Relaxed structures from a DFT study of gaseous HfCl2(NH2)2; name: diamidodichlorohafnium

They can include metastable forms and fragments. An ion may have rearranged or come apart. Learned potentials proposed many of the starting structures.

The neutral form of HfCl2(NH2)2 (2 Cl, 4 H, 1 Hf and 2 N atoms, singlet), relaxed in ωB97X-D3(BJ):
9
pbc="F F F"
Hf -0.4 0.338 0.418
Cl -1.955 1.967 -0.283
Cl -0.422 0.008 2.753
N -0.802 -1.408 -0.506
H -0.182 -1.9 -1.134
H -1.662 -1.933 -0.411
N 1.45 0.853 -0.18
H 1.667 1.448 -0.968
H 2.306 0.627 0.31

The cation of HfCl2(NH2)2 (2 Cl, 4 H, 1 Hf and 2 N atoms, charge +1, doublet), relaxed in ωB97X-D3(BJ):
9
pbc="F F F"
Hf -0.566 0.474 0.705
Cl -2.121 2.007 -0.012
Cl -0.206 -0.064 2.91
N -0.623 -1.237 -0.47
H -0.208 -2.136 -0.227
H -0.988 -1.29 -1.42
N 1.233 0.725 -0.292
H 1.351 1.183 -1.194
H 2.129 0.338 0

The anion of HfCl2(NH2)2 (2 Cl, 4 H, 1 Hf and 2 N atoms, charge -1, doublet), relaxed in ωB97X-D3(BJ):
9
pbc="F F F"
Hf 0.339 0.499 -0.466
Cl 0.604 2.97 -0.344
Cl 1.569 0.207 -2.61
N -1.266 0.602 0.859
H -1.645 1.479 1.19
H -1.885 -0.152 1.118
N 0.644 -1.511 -0.015
H 0.434 -1.973 0.858
H 1.207 -2.121 -0.591
